Relaxed structures: MgBiS2Br

Films of MgBiS2Br with (100) faces were cut to different thicknesses. Each has the bulk's composition, and bare surfaces. Indices refer to the conventional cell of the ordered crystal (C2/m). The in-plane lattice was held at the bulk's, and all atoms relaxed.

MgBiS2Br (C2/m), relaxed in HSE06:
{"group": "C2/m", "cell": {"a": 12.774, "b": 3.92, "c": 9.627, "beta": 91.56}, "sites": [["Bi", "4i", 0.21, 0.5, 0.8052], ["Br", "4i", 0.1326, 0.5, 0.4373], ["Mg", "2a", 0, 0, 0], ["Mg", "2c", 0, 0, 0.5], ["S", "4i", 0.0721, 0, 0.7559], ["S", "4i", 0.1378, 0.5, 0.0518]]}

MgBiS2Br (C2/m), relaxed in PBEsol:
{"group": "C2/m", "cell": {"a": 12.572, "b": 3.906, "c": 9.449, "beta": 91.28}, "sites": [["Bi", "4i", 0.2159, 0.5, 0.8007], ["Br", "4i", 0.1362, 0.5, 0.435], ["Mg", "2a", 0, 0, 0], ["Mg", "2c", 0, 0, 0.5], ["S", "4i", 0.0725, 0, 0.7538], ["S", "4i", 0.1386, 0.5, 0.0542]]}

The (100) surface of MgBiS2Br (C2/m), 6.3 Å film, relaxed in HSE06:
10
Lattice="3.9195 0 0 0 9.6275 0 0 0 18.4275" pbc="T T F"
Bi 0 1.805 6.817
Br 0 5.198 7.459
S 0 9.083 7.466
S 1.96 2.278 8.455
Mg 1.96 4.671 9.214
Mg 1.96 9.485 9.214
S 1.96 7.065 9.973
S 0 0.26 10.961
Br 0 4.144 10.968
Bi 0 7.538 11.611

The (100) surface of MgBiS2Br (C2/m), 6.3 Å film, relaxed in PBEsol:
10
Lattice="3.906 0 0 0 9.4501 0 0 0 18.4275" pbc="T T F"
Bi 0 1.775 6.811
Br 0 5.129 7.462
S 0 8.865 7.478
S 1.953 2.242 8.467
Mg 1.953 4.585 9.214
Mg 1.953 9.31 9.214
S 1.953 6.929 9.96
S 0 0.305 10.949
Br 0 4.042 10.966
Bi 0 7.395 11.616

The (100) surface of MgBiS2Br (C2/m), 6.3 Å film, relaxed in r2SCAN:
10
Lattice="3.9287 0 0 0 9.6127 0 0 0 18.4275" pbc="T T F"
Bi 0 1.793 6.805
Br 0 5.21 7.461
S 0 9.05 7.468
S 1.964 2.276 8.457
Mg 1.964 4.664 9.214
Mg 1.964 9.471 9.214
S 1.964 7.052 9.97
S 0 0.279 10.96
Br 0 4.118 10.966
Bi 0 7.536 11.622

The (100) surface of MgBiS2Br (C2/m), 12.6 Å film, relaxed in HSE06:
20
Lattice="3.9195 0 0 0 9.6275 0 0 0 24.7111" pbc="T T F"
Bi 0 1.851 6.81
Br 0 5.234 7.384
S 0 9.088 7.406
S 1.96 2.29 8.45
Mg 1.96 4.822 9.142
Mg 1.96 9.353 9.056
S 1.96 7.125 10.147
Br 0 4.047 10.833
S 0 0.317 10.935
Bi 0 7.58 11.934
Bi 1.96 1.621 12.778
S 1.96 8.883 13.776
Br 1.96 5.154 13.878
S 0 2.075 14.564
Mg 0 4.378 15.569
Mg 0 9.475 15.656
S 0 6.911 16.261
S 1.96 0.112 17.305
Br 1.96 3.966 17.327
Bi 1.96 7.35 17.901

The (100) surface of MgBiS2Br (C2/m), 12.6 Å film, relaxed in PBEsol:
20
Lattice="3.906 0 0 0 9.4501 0 0 0 24.7111" pbc="T T F"
Bi 0 1.812 6.891
Br 0 5.123 7.445
S 0 8.846 7.443
S 1.953 2.221 8.564
Mg 1.953 9.117 9.086
Mg 1.953 4.709 9.194
S 1.953 6.943 10.227
S 0 0.303 10.943
Br 0 3.909 10.908
Bi 0 7.395 12.045
Bi 1.953 1.636 12.666
Br 1.953 5.121 13.803
S 1.953 8.728 13.768
S 0 2.087 14.484
Mg 0 4.322 15.517
Mg 0 9.364 15.626
S 0 6.81 16.147
S 1.953 0.185 17.268
Br 1.953 3.908 17.267
Bi 1.953 7.219 17.82

The (100) surface of MgBiS2Br (C2/m), 12.6 Å film, relaxed in r2SCAN:
20
Lattice="3.9287 0 0 0 9.6127 0 0 0 24.7111" pbc="T T F"
Bi 0 1.825 6.81
Br 0 5.229 7.397
S 0 9.04 7.408
S 1.964 2.273 8.465
Mg 1.964 4.799 9.146
Mg 1.964 9.318 9.061
S 1.964 7.092 10.155
S 0 0.313 10.927
Br 0 4.018 10.852
Bi 0 7.551 11.959
Bi 1.964 1.636 12.752
S 1.964 8.873 13.784
Br 1.964 5.168 13.859
S 0 2.094 14.556
Mg 0 4.387 15.565
Mg 0 9.481 15.65
S 0 6.914 16.246
S 1.964 0.147 17.303
Br 1.964 3.957 17.314
Bi 1.964 7.362 17.901

The (100) surface of MgBiS2Br (C2/m), 18.9 Å film, relaxed in HSE06:
30
Lattice="3.9195 0 0 0 9.6275 0 0 0 30.9947" pbc="T T F"
Bi 0 1.854 6.751
Br 0 5.252 7.319
S 0 9.102 7.373
S 1.96 2.31 8.387
Mg 1.96 9.394 9.031
Mg 1.96 4.829 9.072
S 1.96 7.136 10.076
Br 0 4.065 10.768
S 0 0.331 10.894
Bi 0 7.58 11.846
Bi 1.96 1.654 12.792
S 1.96 8.888 13.742
Br 1.96 5.174 13.8
S 0 2.084 14.567
Mg 0 4.529 15.497
Mg 0 9.343 15.497
S 0 6.974 16.427
Br 1.96 3.884 17.195
S 1.96 0.17 17.253
Bi 1.96 7.404 18.202
Bi 0 1.478 19.149
S 0 8.727 20.101
Br 0 4.993 20.226
S 1.96 1.922 20.919
Mg 1.96 4.229 21.922
Mg 1.96 9.292 21.963
S 1.96 6.748 22.608
S 0 9.583 23.621
Br 0 3.806 23.675
Bi 0 7.204 24.243

The (100) surface of MgBiS2Br (C2/m), 18.9 Å film, relaxed in PBEsol:
30
Lattice="3.906 0 0 0 9.4501 0 0 0 30.9947" pbc="T T F"
Bi 0 1.825 6.877
Br 0 5.15 7.425
S 0 8.872 7.467
S 1.953 2.253 8.545
Mg 1.953 9.177 9.116
Mg 1.953 4.724 9.17
S 1.953 6.965 10.191
Br 0 3.932 10.891
S 0 0.327 10.967
Bi 0 7.389 11.992
Bi 1.953 1.666 12.755
Br 1.953 5.093 13.78
S 1.953 8.707 13.764
S 0 2.065 14.576
Mg 0 4.446 15.497
Mg 0 9.171 15.497
S 0 6.826 16.418
S 1.953 0.185 17.23
Br 1.953 3.798 17.215
Bi 1.953 7.226 18.239
Bi 0 1.503 19.003
S 0 8.564 20.028
Br 0 4.959 20.104
S 1.953 1.926 20.804
Mg 1.953 4.167 21.824
Mg 1.953 9.164 21.879
S 1.953 6.638 22.449
S 0 0.019 23.528
Br 0 3.741 23.57
Bi 0 7.066 24.118

The (100) surface of MgBiS2Br (C2/m), 18.9 Å film, relaxed in r2SCAN:
30
Lattice="3.9287 0 0 0 9.6127 0 0 0 30.9947" pbc="T T F"
Bi 0 1.833 6.755
Br 0 5.249 7.336
S 0 9.058 7.377
S 1.964 2.296 8.407
Mg 1.964 9.362 9.039
Mg 1.964 4.808 9.082
S 1.964 7.106 10.083
Br 0 4.037 10.793
S 0 0.328 10.892
Bi 0 7.549 11.87
Bi 1.964 1.663 12.777
S 1.964 8.866 13.748
Br 1.964 5.172 13.793
S 0 2.088 14.573
Mg 0 4.522 15.497
Mg 0 9.328 15.497
S 0 6.956 16.422
S 1.964 0.178 17.247
Br 1.964 3.873 17.202
Bi 1.964 7.381 18.218
Bi 0 1.495 19.124
S 0 8.717 20.102
Br 0 5.007 20.202
S 1.964 1.938 20.912
Mg 1.964 4.237 21.913
Mg 1.964 9.295 21.956
S 1.964 6.748 22.588
S 0 9.599 23.617
Br 0 3.795 23.658
Bi 0 7.211 24.24
